Relaxed surfaces of CoRh3Bi4Te4 (R3)

Miller indices refer to the conventional cell with roughly a = 9.2 Å, c = 11.2 Å. A slab's termination, or an adsorbate's site, needn't be the most stable one. Unless it was free, the lattice is the bulk crystal's, which may come from another functional.

A (10-11) slab (8 Bi, 2 Co, 6 Rh and 8 Te atoms), relaxed in r2SCAN+rVV10 with the first 12 atoms held:
24
Lattice="6.4926 0 0 -0.0176 6.4926 0 0 0 25.945" pbc="T T F"
Te 5.661 5.695 10.443
Bi 4.083 2.403 10.474
Rh 0.024 3.297 11.277
Rh 3.266 6.46 11.365
Te 2.402 4.08 12.146
Bi 0.834 0.854 12.222
Bi 5.623 4.161 13.723
Te 4.109 0.825 13.766
Rh 3.178 3.217 14.528
Co 6.425 0.067 14.619
Te 0.778 2.385 15.379
Bi 2.312 5.665 15.412
Te 4.212 1.045 7.308
Bi 5.534 4.454 7.295
Rh 3.242 3.32 8.165
Co 6.381 0.173 8.347
Te 0.793 2.51 8.77
Bi 2.34 5.778 8.857
Bi 4.073 2.561 17.017
Te 5.666 5.851 17.022
Rh 0.094 3.433 17.565
Rh 3.239 0.095 17.699
Bi 0.944 1.145 18.637
Te 2.361 4.331 18.66

A (10-11) slab (8 Bi, 2 Co, 6 Rh and 8 Te atoms), relaxed in r2SCAN+rVV10 with the first 12 atoms held:
24
Lattice="6.4926 0 0 -0.0176 6.4926 0 0 0 25.9221" pbc="T T F"
Bi 5.659 4.125 10.51
Te 4.145 0.79 10.553
Rh 3.214 3.182 11.316
Co 6.46 0.032 11.407
Te 0.813 2.35 12.166
Bi 2.347 5.63 12.2
Te 5.679 5.678 13.723
Bi 4.1 2.386 13.754
Rh 0.041 3.279 14.557
Rh 3.284 6.443 14.645
Te 2.419 4.062 15.426
Bi 0.851 0.836 15.502
Bi 4.241 2.053 7.276
Te 5.656 5.392 7.298
Rh 0.021 3.121 8.231
Rh 3.375 6.281 8.372
Te 2.462 3.865 8.82
Bi 0.879 0.665 8.975
Bi 5.62 3.998 17.055
Te 4.087 0.647 17.172
Rh 3.11 3.067 17.634
Co 6.443 6.427 17.697
Te 0.813 2.096 18.63
Bi 2.128 5.346 18.621

A (3-1-21) slab (16 Bi, 4 Co, 12 Rh and 16 Te atoms), relaxed in r2SCAN+rVV10 with the first 22 atoms held:
48
Lattice="6.4926 0 0 0.0529 14.5335 0 0 0 26.0164" pbc="T T F"
Bi 2.41 3.221 11.179
Te 0.849 10.48 11.234
Te 2.418 14.178 11.19
Bi 0.869 6.913 11.29
Rh 3.244 11.648 11.503
Rh 6.469 4.34 11.616
Te 5.697 1.787 11.86
Te 4.091 5.468 11.926
Bi 4.181 9.098 11.875
Bi 5.694 12.812 11.91
Rh 3.297 1.4 12.986
Co 0.085 8.792 13.031
Te 0.831 4.672 14.134
Te 2.401 8.369 14.091
Bi 2.445 11.946 14.079
Bi 0.852 1.104 14.19
Rh 3.226 5.839 14.403
Rh 6.504 13.064 14.517
Bi 4.163 3.29 14.776
Bi 5.677 7.003 14.81
Te 5.733 10.511 14.761
Te 4.126 14.193 14.826
Te 2.663 5.305 8.109
Bi 1.769 8.709 8.245
Bi 0.169 12.734 8.332
Te 0.998 1.7 8.362
Te 5.224 7.766 8.458
Rh 3.302 2.89 8.707
Co 0.606 6.261 8.942
Te 3.757 11.433 8.922
Bi 4.304 0.352 9.009
Bi 5.775 4.038 9.007
Rh 6.132 10.201 9.069
Rh 3.185 7.15 10.031
Co 0.096 0.059 10.194
Rh 3.407 10.174 15.902
Co 6.394 3.055 15.983
Rh 2.783 14.395 16.932
Bi 2.527 6.217 17.021
Bi 1.028 9.885 17.025
Te 0.432 13.084 17.135
Rh 3.77 3.838 17.22
Rh 0.051 7.321 17.296
Te 1.727 2.266 17.561
Bi 4.908 1.42 17.734
Bi 3.866 12.119 17.744
Te 6.027 4.857 17.825
Te 4.271 8.452 17.788

A (3-2-12) slab (16 Bi, 4 Co, 12 Rh and 16 Te atoms), relaxed in r2SCAN+rVV10 with the first 22 atoms held:
48
Lattice="9.1944 0 0 0.0249 11.2353 0 0 0 24.9473" pbc="T T F"
Bi 8.126 1.349 10.495
Te 5.778 9.835 10.51
Bi 2.339 3.364 11.139
Te 4.61 6.038 11.111
Te 2.245 0.432 11.197
Rh 2.311 7.414 11.159
Rh 6.846 7.51 11.2
Bi 9.207 8.905 11.262
Te 5.706 2.383 11.793
Bi 8.001 5.127 11.795
Rh 4.594 0.027 12.419
Co 0.071 0.029 12.529
Bi 3.553 8.842 13.145
Te 1.181 6.093 13.16
Te 0.013 2.297 13.761
Rh 6.908 3.672 13.809
Rh 2.249 3.768 13.849
Te 6.867 7.926 13.847
Bi 6.961 10.858 13.788
Bi 4.61 5.163 13.912
Bi 3.403 1.385 14.444
Te 1.134 9.876 14.442
Te 9.011 10.24 7.601
Bi 3.508 4.269 7.707
Te 1.138 2.362 7.78
Bi 4.438 1.321 8.479
Te 6.834 4.21 8.513
Bi 7.317 7.303 8.573
Rh 1.991 11.168 8.735
Rh 6.824 11.188 8.678
Co 0.723 8.442 8.921
Bi 3.346 8.794 8.948
Te 1.234 6 9.103
Rh 9.165 3.736 9.766
Co 4.663 3.715 9.926
Rh 0.054 7.574 15.038
Co 4.698 7.546 15.166
Bi 8.156 5.208 15.722
Te 5.818 2.353 15.865
Rh 2.288 10.946 16.339
Rh 6.827 0.005 16.399
Bi 2.387 7.251 16.418
Te 2.274 4.221 16.484
Bi 0.073 1.274 16.635
Te 4.685 9.779 16.555
Te 5.688 6.215 17.071
Bi 8.728 9.424 17.09
Rh 4.615 3.959 17.408

A (12-32) slab (16 Bi, 4 Co, 12 Rh and 16 Te atoms), relaxed in r2SCAN+rVV10 with the first 22 atoms held:
48
Lattice="9.1944 0 0 -0.0249 11.2353 0 0 0 25.657" pbc="T T F"
Te 1.084 8.941 10.539
Te 4.585 7.056 11.112
Rh 4.594 0.075 11.174
Te 2.245 1.361 11.151
Bi 4.585 4.124 11.216
Bi 6.911 9.884 11.248
Co 0.046 11.207 11.213
Bi 8.126 2.328 11.782
Te 1.156 5.142 11.844
Rh 2.286 7.468 12.425
Rh 6.821 7.461 12.529
Bi 3.378 9.85 13.128
Te 5.706 1.448 13.189
Rh -0.004 3.816 13.824
Te 6.842 5.103 13.801
Te -0.012 10.798 13.761
Bi 2.339 2.39 13.897
Co 4.668 3.713 13.862
Bi -0.012 7.866 13.866
Bi 3.529 6.07 14.432
Te 5.753 8.884 14.493
Rh 6.883 11.209 15.074
Te 6.811 8.426 7.021
Te 5.306 5.397 8.21
Bi 1.225 6.078 8.265
Te 9.141 3.438 8.431
Bi 8.892 11.117 8.613
Rh 6.353 10.301 8.732
Rh 8.523 8.059 8.895
Te 5.541 1.519 9.015
Bi 3.724 9.683 9.04
Co 5.659 7.779 9.077
Rh 6.85 3.708 9.748
Rh 2.116 3.803 9.967
Bi 7.817 6.074 10.493
Rh 2.221 11.206 15.196
Bi 8.104 2.237 15.759
Te 1.1 5.222 15.856
Te 4.827 3.209 16.311
Co 0.124 7.485 16.341
Rh 4.566 7.599 16.39
Bi 4.608 0.238 16.534
Te 2.176 8.836 16.595
Bi 6.934 6.176 16.699
Bi 7.641 9.304 17.005
Te 1.313 1.445 17.273
Rh 2.559 3.781 17.371
Bi 3.915 5.854 18.245
